Relaxed surfaces of Sr3CaMn2FeO10 (I4mm)

Miller indices refer to the conventional cell with roughly a = 3.9 Å, c = 27.9 Å. A slab's termination, or an adsorbate's site, needn't be the most stable one. Unless it was free, the lattice is the bulk crystal's, which may come from another functional.

A (001) slab (1 Ca, 1 Fe, 2 Mn, 10 O and 3 Sr atoms, net moment 2.5 μB), relaxed in r2SCAN with the first 7 atoms held:
17
Lattice="3.8069 0 0 0 3.8069 0 0 0 26.804" pbc="T T F"
Sr 1.903 1.903 11.55
O 0 0 11.55
Fe 0 0 13.429
O 1.903 0 13.436
O 0 1.903 13.436
O 0 0 15.318
Sr 1.903 1.903 15.305
O 0 0 7.713
Sr 1.903 1.903 7.904
Mn 0 0 9.575
O 1.903 0 9.619
O 0 1.903 9.619
Mn 0 0 17.318
O 1.903 0 17.282
O 0 1.903 17.282
Ca 1.903 1.903 18.796
O 0 0 19.137
